Relaxed point defects in RbBiZnTe3 (Cmcm)

Each is one defect in a periodic cell, named by the atoms that it adds and removes. Nearby atoms may have rearranged, and its site needn't be the most stable one. Unless it was free, the lattice is the bulk crystal's, which may come from another functional.

Te in place of one Rb atom (Bi8Rb7Te25Zn8, charge +2, atomic moments summing to 0.6 μB), relaxed in r2SCAN+rVV10:
48
Lattice="-6.6713 7.921 0 -11.1188 -7.921 0 2.2238 7.921 11.755" pbc="T T T"
Bi -13.235 -0.097 0
Bi -8.917 0.12 0.023
Te -11.166 2.151 0.64
Te -6.687 2.165 0.647
Te -9.041 -5.766 0.844
Te -2.043 2.165 0.817
Te -11.081 -4.935 2.919
Te -13.223 -1.022 2.936
Te -8.945 -0.874 2.933
Te -4.52 -0.9 2.93
Zn -15.451 0.46 2.937
Zn -2.256 0.521 2.931
Zn -11.126 0.794 2.928
Zn -6.763 0.796 2.935
Rb -4.402 4.04 2.928
Rb -13.42 4.122 2.933
Rb -8.96 4.07 2.925
Te -6.653 6.867 2.933
Te -15.709 2.15 5.027
Te -2.053 2.166 5.043
Te -11.162 2.154 5.216
Te -6.688 2.17 5.219
Bi -8.921 0.127 5.845
Bi -13.242 -0.074 5.863
Bi -4.568 -0.012 5.88
Bi -6.682 7.812 5.877
Te -8.948 5.843 6.507
Te -4.434 5.812 6.528
Te -13.348 5.886 6.495
Te -0.016 5.86 6.518
Te -8.901 0.912 8.843
Rb -11.122 3.855 8.786
Rb -6.696 3.878 8.765
Rb -2.22 3.861 8.811
Zn -13.349 7.214 8.826
Zn -8.902 7.202 8.799
Zn -4.449 7.211 8.789
Zn -0.006 7.202 8.824
Te -6.675 8.828 8.782
Te -2.233 8.843 8.798
Te -11.129 8.855 8.822
Rb -4.465 11.792 8.833
Te -13.321 5.801 11.08
Te -8.906 5.845 11.103
Te -4.441 5.877 11.115
Te -6.707 13.755 11.114
Bi -2.343 7.906 11.742
Bi -4.452 15.721 11.743

Te in place of one Rb atom (Bi8Rb7Te25Zn8, charge -2, atomic moments summing to 0.6 μB), relaxed in r2SCAN+rVV10:
48
Lattice="-6.6713 7.921 0 -11.1188 -7.921 0 2.2238 7.921 11.755" pbc="T T T"
Bi -4.455 -0.057 0.112
Te -2.354 2.009 0.516
Te -6.672 2.087 0.637
Te -8.987 -5.839 0.701
Te -11.188 2.137 0.659
Te -10.811 -4.088 2.634
Te -4.688 -1.034 2.941
Te -13.299 -0.949 2.922
Te -8.991 -0.83 2.937
Zn -6.777 0.718 2.935
Zn -11.185 0.773 2.94
Zn -1.184 1.768 2.932
Rb -4.34 4.044 2.917
Rb -8.938 4.108 2.949
Te -6.68 7.124 2.943
Zn -15.482 0.66 2.974
Rb -13.635 4.048 2.995
Te -6.685 2.122 5.205
Te -11.175 2.083 5.251
Te -2.236 2.107 5.338
Te -4.39 9.885 5.311
Bi -4.417 0.032 5.741
Bi -8.929 -0.074 5.878
Bi -6.693 7.882 5.901
Bi -2.247 7.865 5.892
Te -4.486 5.75 6.532
Te -13.368 5.774 6.535
Te -8.949 5.79 6.493
Te 0.065 5.709 6.567
Te -8.915 0.846 8.815
Rb -11.159 3.791 8.804
Rb -6.744 3.801 8.782
Rb -2.257 3.82 8.826
Zn -13.334 7.145 8.784
Zn -4.467 7.101 8.833
Zn -0.015 7.062 8.815
Zn -8.956 7.163 8.777
Te -2.23 8.701 8.835
Te -11.164 8.816 8.784
Te -6.687 8.799 8.814
Rb -4.411 11.689 8.821
Te -8.939 5.811 11.01
Te -4.589 5.72 11.077
Te -13.361 5.795 11.079
Te -6.7 13.637 11.125
Bi -11.158 7.935 11.742
Bi -6.724 7.876 11.744
Bi 2.141 7.861 11.733

Te in place of one Zn atom (Bi8Rb8Te25Zn7, charge +2), relaxed in r2SCAN+rVV10:
48
Lattice="-6.6713 7.921 0 -11.1188 -7.921 0 2.2238 7.921 11.755" pbc="T T T"
Te -8.983 -5.769 0.618
Te -6.608 2.121 0.61
Te -2.248 2.108 0.653
Te -11.073 2.191 0.669
Rb -11.167 -3.725 2.925
Te -8.483 -0.969 2.896
Te -4.396 -0.927 2.95
Te -11.099 0.574 2.938
Zn -2.238 0.744 2.935
Zn -15.8 0.91 2.934
Zn -6.457 0.869 2.933
Rb -4.503 4 2.939
Rb -8.801 4.111 2.935
Te -6.72 7.032 2.918
Te -13.746 -0.913 2.969
Rb -13.316 3.965 2.957
Te -2.211 2.11 5.217
Te -11.042 2.18 5.219
Te -4.528 10.081 5.249
Te -6.597 2.109 5.262
Bi -8.707 -0.106 5.902
Bi -11.045 7.913 5.884
Bi -6.715 7.929 5.874
Bi -2.367 7.898 5.919
Te -11.131 -2.047 6.414
Te -4.446 5.821 6.516
Te -13.281 5.76 6.555
Te -8.895 5.777 6.589
Rb -2.188 3.857 8.634
Te -8.894 0.876 8.773
Zn -13.322 7.181 8.818
Zn -4.427 7.186 8.808
Zn -0.006 7.152 8.753
Te -11.109 8.831 8.84
Te -6.679 8.797 8.814
Te -2.208 8.834 8.822
Rb -4.465 11.764 8.753
Rb -6.687 3.845 8.852
Zn -8.903 7.151 8.873
Rb -11.078 3.859 9.002
Te -6.688 13.695 11.032
Te -13.381 5.81 11.11
Te -4.424 5.767 11.066
Te -8.9 5.872 11.212
Bi -6.507 7.845 11.708
Bi -11.289 7.867 11.719
Bi -2.18 7.908 11.746
Bi 2.151 7.932 11.742

Te in place of one Zn atom (Bi8Rb8Te25Zn7, charge +1, atomic moments summing to 0.6 μB), relaxed in r2SCAN+rVV10:
48
Lattice="-6.6713 7.921 0 -11.1188 -7.921 0 2.2238 7.921 11.755" pbc="T T T"
Bi -8.824 -0.028 0.004
Bi -4.406 -0.041 0.003
Te -10.961 2.281 0.361
Te -6.613 2.065 0.626
Te -8.9 -5.808 0.657
Te -2.227 2.103 0.66
Rb -11.129 -3.775 2.937
Te -8.727 -0.921 2.924
Te -4.386 -0.939 2.95
Zn -6.576 0.733 2.938
Zn -2.223 0.742 2.943
Zn -15.676 0.804 2.947
Te -11.513 1.099 2.889
Rb -4.529 3.952 2.932
Rb -13.361 4.139 2.935
Rb -8.804 4.065 2.934
Te -6.7 7.028 2.927
Te -13.643 -1.056 2.982
Te -15.568 2.129 5.23
Te -6.614 2.07 5.246
Te -2.217 2.106 5.222
Te -10.99 2.241 5.446
Bi -8.822 -0.037 5.857
Bi -11.069 7.885 5.879
Bi -6.69 7.946 5.877
Bi -2.303 7.859 5.93
Te -11.111 -2.084 6.473
Te -13.314 5.777 6.519
Te -4.445 5.819 6.53
Te -8.865 5.784 6.558
Rb -2.196 3.851 8.663
Te -8.874 0.887 8.797
Rb -6.662 3.823 8.847
Zn -8.857 7.148 8.842
Zn 0.033 7.149 8.787
Zn -13.345 7.162 8.79
Zn -4.438 7.165 8.834
Te -11.102 8.79 8.822
Te -6.651 8.798 8.812
Te -2.198 8.801 8.84
Rb -4.447 11.739 8.768
Rb -11.08 3.86 8.948
Te -13.357 5.812 11.1
Te -4.427 5.774 11.103
Te -6.636 13.704 11.062
Te -8.879 5.832 11.156
Bi -11.219 7.833 11.707
Bi 2.187 7.949 11.751

Rb in place of one Te atom (Bi8Rb9Te23Zn8, charge +1), relaxed in r2SCAN+rVV10:
48
Lattice="-6.6713 7.921 0 -11.1188 -7.921 0 2.2238 7.921 11.755" pbc="T T T"
Bi -8.936 0.07 0.037
Bi -6.677 7.887 0
Bi -13.273 -0.143 0.071
Te -8.843 -5.952 0.576
Te -2.278 2.03 0.626
Te -11.183 2.134 0.708
Te -6.647 2.084 0.723
Rb -11.097 -3.911 2.389
Zn -15.507 0.692 2.922
Zn -2.237 0.723 2.931
Rb -13.413 4.122 2.903
Rb -8.885 4.073 2.879
Te -6.679 7.003 2.931
Te -8.98 -0.853 2.991
Te -4.452 -0.939 2.965
Zn -6.656 0.673 2.963
Zn -11.182 0.835 3.012
Rb -4.411 4.099 2.963
Te -13.266 -0.905 3.089
Te -15.586 2.156 5.088
Te -2.261 2.048 5.234
Te -6.648 2.109 5.239
Te -11.111 2.27 5.276
Bi -8.858 0.3 5.915
Rb 0.049 4.77 5.939
Bi -11.095 7.777 5.941
Bi -6.52 7.968 5.851
Bi -12.919 -0.031 6.245
Te -8.85 5.81 6.501
Te -13.517 5.816 6.569
Te -4.284 5.858 6.61
Zn -0.089 7.424 8.613
Rb -6.618 3.85 8.736
Te -8.89 0.988 8.848
Rb -11.117 3.927 8.798
Zn -8.845 7.199 8.76
Te -6.697 8.904 8.799
Zn -13.39 7.129 8.869
Zn -4.506 7.219 8.858
Te -11.155 8.711 8.866
Te -2.387 9.012 8.915
Rb -2.46 3.732 9.079
Rb -4.42 11.796 9.08
Te -0.09 5.86 10.771
Te -8.807 5.8 11.013
Te -4.561 5.847 11.134
Te -13.336 5.772 11.161
Bi -2.25 7.841 11.737

Rb in place of one Te atom (Bi8Rb9Te23Zn8, charge +3), relaxed in r2SCAN+rVV10:
48
Lattice="-6.6713 7.921 0 -11.1188 -7.921 0 2.2238 7.921 11.755" pbc="T T T"
Bi -17.599 -0.145 0.049
Bi -13.229 -0.075 0.041
Bi -8.958 0.012 0.039
Bi -4.629 -0.153 0.076
Te -2.232 1.896 0.432
Te -8.801 -5.908 0.598
Te -11.128 2.105 0.723
Te -6.694 2.053 0.701
Rb -11.186 -3.916 2.305
Zn -2.198 0.68 2.807
Rb -4.379 4.053 2.768
Zn -15.605 0.728 2.889
Rb -13.338 4.106 2.92
Rb -8.893 4.089 2.884
Te -8.951 -0.912 3.001
Te -4.442 -0.921 2.98
Te -13.326 -0.844 3.043
Zn -6.671 0.689 2.955
Zn -11.115 0.805 3.023
Te -6.635 6.976 2.967
Te -2.181 2.109 5.084
Te -15.739 2.306 5.116
Te -6.616 2.181 5.23
Te -11.076 2.195 5.286
Bi -8.663 0.257 5.889
Bi -13.615 0.487 5.885
Rb -0.369 5.279 5.891
Bi -11.063 7.888 5.918
Bi -6.719 7.9 5.896
Te -13.337 5.835 6.515
Te -8.873 5.837 6.479
Te -4.333 5.886 6.53
Rb -6.623 3.865 8.729
Rb -11.051 3.827 8.762
Zn -8.846 7.217 8.779
Te -11.12 8.766 8.847
Te -6.639 8.866 8.818
Te -8.755 0.909 8.856
Zn -13.25 7.054 8.863
Zn -4.509 7.104 8.868
Te -2.304 8.847 8.87
Rb -2.364 3.746 9.138
Rb -4.357 11.764 9.063
Zn 0.03 7.902 9.612
Te -8.836 5.792 10.995
Te -6.683 13.672 11.031
Te -13.203 5.716 11.14
Te -4.593 5.76 11.146

Rb in place of one Te atom (Bi8Rb9Te23Zn8, charge -1), loosely relaxed in r2SCAN+rVV10:
48
Lattice="-6.6713 7.921 0 -11.1188 -7.921 0 2.2238 7.921 11.755" pbc="T T T"
Bi -13.275 -0.154 0.093
Bi -8.928 0.021 0.126
Te -8.809 -5.971 0.567
Te -2.26 2.038 0.592
Te -11.152 2.085 0.814
Te -6.697 2.07 0.751
Rb -11.044 -3.889 2.269
Zn -2.233 0.704 2.902
Rb -4.422 4.115 2.933
Te -6.68 7.026 2.949
Te -4.433 -0.932 2.96
Zn -15.588 0.749 2.952
Te -13.319 -0.854 3.116
Te -8.915 -0.891 3.099
Zn -6.672 0.733 3.085
Rb -8.866 4.027 3.114
Rb -13.33 4.065 3.064
Zn -11.103 0.773 3.152
Te -15.787 2.303 5.05
Te -2.254 2.067 5.189
Te -6.483 2.205 5.246
Te -11.032 2.115 5.412
Rb -0.289 4.957 5.536
Bi -4.515 0.026 5.875
Bi -6.635 7.968 5.861
Bi -9.037 -0.214 6.31
Bi -2.089 7.939 6.327
Te -8.84 5.819 6.517
Te -13.316 5.751 6.612
Te -4.368 5.878 6.63
Zn -0.066 7.076 8.126
Rb -6.525 3.945 8.707
Rb -11.037 3.805 8.801
Zn -8.838 7.198 8.752
Rb -4.501 11.908 8.78
Te -8.556 1.088 8.88
Zn -13.23 7.132 8.875
Zn -4.526 7.274 8.889
Te -11.057 8.742 8.888
Te -6.715 8.893 8.867
Te -2.501 9.119 8.961
Rb -2.417 3.748 9.07
Te -0.078 5.987 10.569
Te -8.808 5.781 10.999
Te -13.331 5.727 11.13
Te -4.514 5.848 11.156
Bi -8.919 -0.04 11.631
Bi -2.264 7.902 11.698

Rb in place of one Te atom (Bi8Rb9Te23Zn8, charge -3), relaxed in r2SCAN+rVV10:
48
Lattice="-6.6713 7.921 0 -11.1188 -7.921 0 2.2238 7.921 11.755" pbc="T T T"
Bi -0.103 0.086 0.034
Bi -8.797 0.203 0.009
Te -6.638 2.381 0.319
Bi -4.424 0.325 0.406
Te -2.103 2.37 0.581
Te -8.949 -5.804 0.699
Te -11.201 2.231 0.67
Rb -10.662 5.461 2.506
Te -13.434 -0.864 2.923
Te -9.03 -0.724 2.932
Zn -6.053 0.062 2.92
Zn -15.668 0.635 2.934
Zn -2.662 0.593 2.937
Zn -11.309 0.776 2.922
Rb -4.444 4.054 2.942
Te -6.788 6.93 2.908
Rb -11.187 -3.756 3.008
Rb -13.754 4.076 3.038
Rb -8.476 3.201 3.063
Te -11.226 2.252 5.157
Te -4.565 9.983 5.208
Te -2.164 2.201 5.306
Bi -4.383 -0.043 5.408
Te -6.469 2.18 5.505
Bi -8.795 0.166 5.84
Bi -6.801 7.922 5.826
Bi -2.273 7.963 5.949
Te -13.417 5.872 6.421
Te -8.885 5.698 6.456
Te -11.12 -1.992 6.555
Te -4.431 5.853 6.629
Zn -8.931 7.141 8.725
Zn -13.322 7.228 8.731
Te -11.101 8.737 8.683
Rb -4.459 11.815 8.694
Te -8.895 0.95 8.833
Rb -11.148 3.899 8.79
Zn -0.043 7.268 8.849
Te -6.695 8.811 8.768
Rb -2.234 3.859 8.856
Zn -4.387 7.247 8.899
Te -2.218 8.841 8.867
Rb -6.604 3.861 8.952
Te -13.36 5.893 11.034
Te -8.863 5.914 11.082
Te -6.695 13.804 11.12
Te -4.43 5.955 11.243
Bi -11.145 7.954 11.641

Rb in place of one Te atom (Bi8Rb9Te23Zn8, charge +2, atomic moments summing to 0.6 μB), loosely relaxed in r2SCAN+rVV10:
48
Lattice="-6.6713 7.921 0 -11.1188 -7.921 0 2.2238 7.921 11.755" pbc="T T T"
Bi -13.242 -0.088 0.032
Bi -8.963 0.042 0.037
Bi -17.635 -0.098 0.072
Bi -4.605 -0.131 0.067
Te -2.257 1.917 0.514
Te -8.804 -5.913 0.583
Te -11.157 2.137 0.692
Te -6.68 2.065 0.72
Rb -11.165 -3.92 2.321
Rb -4.399 4.067 2.849
Zn -15.519 0.746 2.92
Zn -2.219 0.67 2.872
Rb -13.394 4.119 2.901
Rb -8.874 4.107 2.862
Te -13.293 -0.879 3.027
Te -8.994 -0.881 2.988
Te -4.472 -0.943 2.98
Zn -6.702 0.67 2.968
Zn -11.158 0.838 2.999
Te -6.63 6.995 2.963
Te -2.258 2.084 5.135
Te -15.632 2.233 5.107
Te -6.693 2.123 5.234
Te -11.089 2.293 5.24
Bi -8.854 0.305 5.901
Rb -0.118 4.94 5.898
Bi -11.106 7.828 5.928
Bi -6.597 7.986 5.868
Bi -13.188 0.141 6.006
Te -13.465 5.838 6.537
Te -8.85 5.857 6.47
Te -4.323 5.891 6.546
Rb -11.079 3.894 8.727
Rb -6.619 3.888 8.689
Zn -8.849 7.225 8.747
Zn -4.491 7.157 8.85
Te -11.143 8.77 8.841
Te -6.655 8.892 8.811
Te -8.79 0.971 8.864
Zn -13.3 7.086 8.856
Te -2.304 8.911 8.894
Rb -2.411 3.766 9.094
Rb -4.359 11.778 9.065
Zn 0.01 7.875 9.519
Te -8.829 5.806 10.979
Te -6.702 13.687 11.001
Te -13.239 5.739 11.143
Te -4.599 5.796 11.126

Rb in place of one Te atom (Bi8Rb9Te23Zn8, charge -2, atomic moments summing to 0.5 μB), relaxed in r2SCAN+rVV10:
48
Lattice="-6.6713 7.921 0 -11.1188 -7.921 0 2.2238 7.921 11.755" pbc="T T T"
Bi -0.126 -0.031 0.009
Te -6.774 2.471 0.218
Bi -4.708 0.383 0.364
Te -9.017 -5.83 0.677
Te -11.211 2.222 0.685
Te -2.216 2.204 0.78
Rb -10.727 5.554 2.425
Te -13.419 -0.829 2.931
Te -8.87 -0.715 2.924
Zn -15.688 0.656 2.922
Zn -11.236 0.754 2.937
Rb -4.429 4.137 2.937
Te -6.829 6.914 2.923
Rb -11.166 -3.691 2.973
Zn -5.93 0.395 3.03
Rb -13.731 3.961 3.016
Zn -2.408 0.763 3.073
Rb -8.5 3.31 3.059
Te -11.172 2.228 5.172
Te -4.592 9.973 5.21
Te -6.376 2.062 5.306
Te -2.103 2.187 5.346
Bi -10.941 7.782 5.457
Bi -8.807 0.093 5.839
Bi -6.735 7.844 5.877
Bi -2.265 8.013 5.929
Te -13.368 5.848 6.41
Te -11.118 -1.967 6.517
Te -8.84 5.629 6.502
Te -4.384 5.842 6.621
Rb -4.478 11.841 8.608
Zn -8.941 7.114 8.743
Zn -13.318 7.221 8.718
Te -11.103 8.735 8.691
Te -8.911 0.936 8.835
Rb -11.155 3.877 8.837
Zn -0.087 7.268 8.842
Te -6.699 8.785 8.765
Rb -6.602 3.829 8.92
Rb -2.233 3.842 8.882
Zn -4.388 7.238 8.896
Te -2.244 8.864 8.865
Te -13.376 5.884 11.03
Te -8.907 5.896 11.104
Te -6.749 13.78 11.086
Te -4.49 5.945 11.239
Bi -11.174 7.979 11.651
Bi -6.649 8.117 11.752

Rb in place of one Bi atom (Bi7Rb9Te24Zn8, charge -2), relaxed in r2SCAN+rVV10:
48
Lattice="-6.6713 7.921 0 -11.1188 -7.921 0 2.2238 7.921 11.755" pbc="T T T"
Bi -13.407 -0.011 0.003
Te -11.108 2.09 0.668
Te -6.699 2.113 0.665
Te -8.675 -5.67 0.772
Te -2.431 2.254 0.785
Rb -11.129 -3.889 2.889
Te -8.897 -0.98 2.873
Te -13.368 -0.934 2.942
Te -4.424 -0.897 2.937
Zn -11.115 0.676 2.893
Zn -6.694 0.702 2.897
Zn -15.613 0.776 2.925
Zn -2.183 0.788 2.926
Rb -8.888 4.104 2.857
Rb -13.265 4.101 3.01
Rb -4.53 4.131 2.987
Te -6.678 7.024 3.126
Te -11.091 2.078 5.165
Te -6.683 2.088 5.178
Te -2.238 2.133 5.25
Te -15.561 2.125 5.251
Bi -8.887 -0.018 5.835
Bi -13.344 0.006 5.874
Bi -4.449 0.004 5.874
Bi -6.683 7.949 5.918
Te -13.333 5.797 6.499
Te -0.012 5.805 6.499
Te -8.886 5.843 6.577
Te -4.477 5.853 6.588
Te -8.887 0.902 8.627
Rb -2.305 3.83 8.737
Rb -11.036 3.8 8.761
Zn -13.383 7.136 8.827
Zn 0.044 7.153 8.826
Te -11.147 8.828 8.811
Te -2.202 8.862 8.81
Rb -6.682 3.828 8.898
Zn -8.873 7.237 8.854
Zn -4.454 7.252 8.861
Te -6.668 8.916 8.879
Rb -4.441 11.823 8.863
Te -13.13 5.67 10.968
Te -6.902 13.599 10.977
Te -8.87 5.825 11.087
Te -4.463 5.84 11.087
Bi -2.164 7.945 11.749
Bi -6.672 7.927 11.752
Rb 2.222 7.918 11.753

Rb in place of one Bi atom (Bi7Rb9Te24Zn8, charge -1, atomic moments summing to 0.6 μB), relaxed in r2SCAN+rVV10:
48
Lattice="-6.6713 7.921 0 -11.1188 -7.921 0 2.2238 7.921 11.755" pbc="T T T"
Bi -13.395 0.027 0.014
Te -11.097 2.083 0.665
Te -6.684 2.094 0.66
Te -8.678 -5.644 0.774
Te -2.451 2.257 0.769
Rb -11.134 -3.873 2.936
Te -8.898 -0.972 2.869
Te -13.365 -0.916 2.94
Te -4.419 -0.894 2.938
Zn -11.108 0.682 2.914
Zn -6.69 0.694 2.912
Zn -15.603 0.793 2.941
Zn -2.194 0.789 2.931
Rb -8.877 4.106 2.892
Rb -4.524 4.148 3.048
Rb -13.267 4.109 3.059
Te -6.671 7.051 3.122
Te -11.083 2.076 5.177
Te -6.687 2.084 5.18
Te -2.242 2.133 5.243
Te -15.553 2.129 5.264
Bi -8.886 -0.023 5.834
Bi -13.344 0.005 5.876
Bi -4.449 0.006 5.875
Bi -6.682 7.955 5.918
Te -13.327 5.798 6.505
Te -0.014 5.802 6.485
Te -8.881 5.85 6.574
Te -4.486 5.856 6.576
Te -8.898 0.875 8.631
Rb -11.043 3.782 8.7
Rb -2.304 3.821 8.688
Zn -13.372 7.138 8.819
Zn 0.031 7.134 8.81
Zn -8.879 7.243 8.839
Zn -4.462 7.246 8.841
Te -11.152 8.828 8.812
Te -2.206 8.844 8.812
Rb -4.436 11.805 8.816
Rb -6.695 3.826 8.862
Te -6.67 8.906 8.884
Te -13.111 5.67 10.982
Te -6.895 13.571 10.976
Te -8.885 5.84 11.091
Te -4.474 5.844 11.089
Bi -2.175 7.905 11.738
Bi -6.672 7.926 11.753
Rb 2.223 7.92 11.754

Zn in place of one Te atom (Bi8Rb8Te23Zn9, charge +2), loosely relaxed in r2SCAN+rVV10:
48
Lattice="-6.6713 7.921 0 -11.1188 -7.921 0 2.2238 7.921 11.755" pbc="T T T"
Bi -4.541 -0.074 0.03
Bi -6.606 7.855 0.012
Te -8.902 -5.851 0.608
Te -2.238 2.011 0.562
Te -6.693 2.067 0.636
Te -11.122 2.085 0.656
Rb -11.178 -3.878 2.688
Rb -4.432 4.046 2.819
Te -13.367 -0.902 2.937
Te -8.922 -0.942 2.944
Te -4.458 -0.924 2.941
Zn -15.618 0.697 2.857
Zn -11.133 0.739 2.942
Zn -6.675 0.692 2.892
Zn -2.228 0.734 2.879
Rb -13.321 4.044 2.907
Rb -8.932 4.038 2.924
Te -6.691 6.978 2.934
Te -15.596 2.123 5.149
Te -6.668 2.114 5.213
Te -2.192 2.131 5.164
Te -11.106 2.03 5.268
Bi -8.67 0.084 5.813
Bi -2.45 8.049 5.827
Bi -11.036 7.892 5.888
Bi -6.744 7.864 5.876
Te -13.285 5.785 6.499
Te -8.899 5.799 6.51
Te -4.483 5.782 6.495
Zn -11.125 -1.364 6.788
Te -8.837 0.84 8.795
Rb -11.093 3.78 8.818
Rb -6.686 3.824 8.829
Rb -2.263 3.812 8.832
Zn -13.25 7.069 8.823
Zn -4.52 7.063 8.82
Zn -8.884 7.177 8.814
Te -11.12 8.797 8.808
Te -6.659 8.81 8.802
Te -2.291 8.777 8.814
Rb -4.434 11.785 8.837
Zn -0.008 7.492 9.215
Te -13.3 5.748 11.101
Te -4.506 5.748 11.105
Te -8.904 5.782 11.064
Te -6.695 13.646 11.069
Bi -11.09 7.887 11.747
Bi -6.71 7.888 11.748

Zn in place of one Te atom (Bi8Rb8Te23Zn9, charge -2), relaxed in r2SCAN+rVV10:
48
Lattice="-6.6713 7.921 0 -11.1188 -7.921 0 2.2238 7.921 11.755" pbc="T T T"
Bi -11.114 -7.905 0.01
Bi -4.449 -0.075 0.245
Te -11.127 2.162 0.649
Te -8.878 -5.785 0.661
Te -6.716 2.104 0.67
Te -2.171 2.1 0.663
Rb -11.176 -3.905 2.947
Te -13.347 -0.885 2.919
Te -9.079 -0.928 2.916
Zn -4.462 -0.516 2.922
Zn -6.706 0.446 2.921
Zn -2.22 0.459 2.934
Zn -15.494 0.744 2.929
Zn -11.217 0.773 2.913
Rb -4.398 3.985 2.937
Rb -13.335 4.236 2.922
Rb -8.898 4.179 2.934
Te -6.523 6.975 2.928
Te -15.543 2.124 5.208
Te -6.716 2.092 5.164
Te -2.172 2.088 5.217
Te -11.135 2.15 5.186
Bi -4.449 -0.1 5.604
Bi -8.902 0.022 5.841
Bi -6.678 7.95 5.848
Bi -2.219 7.937 5.919
Te -13.39 5.793 6.477
Te -8.887 5.794 6.48
Te -4.427 5.817 6.557
Te -0.018 5.81 6.568
Te -11.127 8.76 8.744
Te -8.889 0.874 8.805
Rb -11.124 3.815 8.799
Rb -6.66 3.815 8.777
Rb -2.236 3.812 8.815
Zn -13.309 7.16 8.761
Zn -8.924 7.174 8.754
Zn -4.397 7.177 8.845
Te -6.664 8.811 8.796
Te -2.209 8.765 8.85
Rb -4.426 11.736 8.846
Zn -0.022 7.169 8.855
Te -8.902 5.823 11.041
Te -13.307 5.815 11.059
Te -4.474 5.812 11.125
Te -6.657 13.727 11.141
Bi -11.107 7.954 11.679
Bi -6.66 7.965 11.748

Zn in place of one Te atom (Bi8Rb8Te23Zn9, charge -4), loosely relaxed in r2SCAN+rVV10:
48
Lattice="-6.6713 7.921 0 -11.1188 -7.921 0 2.2238 7.921 11.755" pbc="T T T"
Bi -8.829 0.109 0.037
Bi -0.07 0.08 0.048
Bi -4.455 -0.203 0.439
Te -6.717 2.176 0.622
Te -8.876 -5.794 0.665
Te -11.133 2.125 0.661
Te -2.19 2.161 0.681
Zn -4.425 -1.273 2.834
Rb -11.09 -3.832 2.931
Te -13.351 -0.929 2.903
Te -8.932 -0.884 2.938
Zn -6.237 0.571 2.937
Zn -15.521 0.691 2.93
Zn -11.173 0.689 2.926
Rb -13.355 4.127 2.948
Rb -8.878 4.082 2.938
Te -6.63 7.022 2.936
Zn -2.647 0.602 2.985
Rb -4.444 4.031 2.989
Bi -4.439 -0.257 5.213
Te -15.532 2.118 5.188
Te -11.147 2.121 5.182
Te -6.756 2.197 5.249
Te -2.098 2.265 5.292
Bi -8.82 0.095 5.831
Bi -6.763 8.048 5.823
Bi -2.214 7.917 5.939
Te -13.468 5.77 6.545
Te -8.824 5.805 6.534
Te -4.445 5.828 6.549
Te -0.003 5.827 6.565
Te -11.134 8.762 8.713
Te -8.892 0.949 8.821
Rb -6.641 3.826 8.797
Rb -2.244 3.847 8.824
Rb -11.153 3.864 8.78
Zn -13.333 7.181 8.762
Zn -8.93 7.188 8.762
Zn -4.427 7.188 8.829
Zn -0.009 7.21 8.823
Te -6.674 8.831 8.813
Te -2.224 8.776 8.839
Rb -4.446 11.727 8.824
Te -13.351 5.843 11.079
Te -8.896 5.834 11.056
Te -4.501 5.815 11.094
Te -6.615 13.738 11.071
Bi -11.115 7.944 11.631

Zn in place of one Te atom (Bi8Rb8Te23Zn9, charge +1, atomic moments summing to 0.6 μB), relaxed in r2SCAN+rVV10:
48
Lattice="-6.6713 7.921 0 -11.1188 -7.921 0 2.2238 7.921 11.755" pbc="T T T"
Bi -4.508 -0.069 0
Bi -8.92 -0.032 0.018
Bi -6.621 7.866 0.007
Te -8.902 -5.839 0.605
Te -2.238 2.031 0.573
Te -6.679 2.062 0.629
Te -11.12 2.074 0.711
Rb -11.177 -3.843 2.711
Rb -4.454 4.065 2.822
Te -13.406 -0.905 2.932
Te -4.442 -0.927 2.935
Zn -6.654 0.72 2.919
Zn -2.235 0.738 2.889
Zn -15.634 0.757 2.898
Te -6.703 6.991 2.937
Te -8.888 -0.951 2.956
Zn -11.137 0.683 2.984
Rb -13.312 4.008 2.993
Rb -8.925 4.004 3.019
Te -15.715 2.198 5.136
Te -6.595 2.124 5.201
Te -2.223 2.158 5.164
Te -11.112 1.894 5.334
Bi -8.669 -0.055 5.893
Bi -11.044 7.93 5.871
Bi -6.738 7.948 5.863
Bi -2.479 7.866 5.864
Zn -11.161 -1.268 6.544
Te -13.221 5.749 6.525
Te -8.891 5.802 6.53
Te -4.571 5.764 6.513
Rb -4.44 11.796 8.719
Te -8.801 0.871 8.813
Rb -11.081 3.765 8.825
Rb -6.691 3.824 8.844
Rb -2.25 3.859 8.769
Zn -13.238 7.085 8.822
Zn -4.535 7.086 8.824
Zn -8.881 7.17 8.812
Te -11.105 8.812 8.809
Te -6.67 8.827 8.822
Te -2.274 8.766 8.8
Zn 0.035 7.433 9.056
Te -6.672 13.665 11.014
Te -13.308 5.757 11.096
Te -8.907 5.796 11.081
Te -4.491 5.751 11.103
Bi -11.104 7.902 11.753

Zn in place of one Te atom (Bi8Rb8Te23Zn9, charge -1, atomic moments summing to 0.5 μB), relaxed in r2SCAN+rVV10:
48
Lattice="-6.6713 7.921 0 -11.1188 -7.921 0 2.2238 7.921 11.755" pbc="T T T"
Bi -4.48 -0.11 0.211
Te -11.131 2.141 0.646
Te -6.715 2.116 0.637
Te -8.912 -5.808 0.653
Te -2.214 2.076 0.675
Rb -11.154 -3.854 2.929
Te -13.342 -0.874 2.925
Te -8.98 -0.908 2.916
Zn -4.455 -0.395 2.928
Zn -6.795 0.709 2.891
Zn -15.505 0.753 2.93
Zn -11.195 0.77 2.918
Rb -4.405 4.041 2.933
Rb -13.34 4.162 2.923
Rb -8.917 4.152 2.94
Te -6.597 6.996 2.936
Zn -2.114 0.699 2.957
Te -15.557 2.116 5.211
Te -11.113 2.125 5.2
Te -6.662 2.078 5.169
Te -2.17 2.095 5.227
Bi -11.088 7.796 5.647
Bi -8.903 -0.02 5.858
Bi -6.637 7.9 5.878
Bi -2.223 7.944 5.916
Te -13.358 5.785 6.463
Te -8.868 5.761 6.483
Te -4.417 5.788 6.553
Te -0.009 5.802 6.55
Te -8.891 0.851 8.806
Rb -11.131 3.802 8.774
Rb -6.659 3.798 8.806
Rb -2.238 3.805 8.838
Zn -0.036 7.148 8.849
Zn -13.291 7.15 8.757
Zn -8.93 7.15 8.756
Zn -4.392 7.151 8.842
Te -11.117 8.752 8.756
Te -6.665 8.785 8.802
Te -2.214 8.754 8.848
Rb -4.429 11.735 8.805
Te -13.327 5.799 11.054
Te -8.925 5.801 11.052
Te -4.491 5.786 11.129
Te -6.678 13.704 11.142
Bi -6.706 7.918 11.729
Bi -11.124 7.954 11.691
Bi -4.44 15.809 11.749
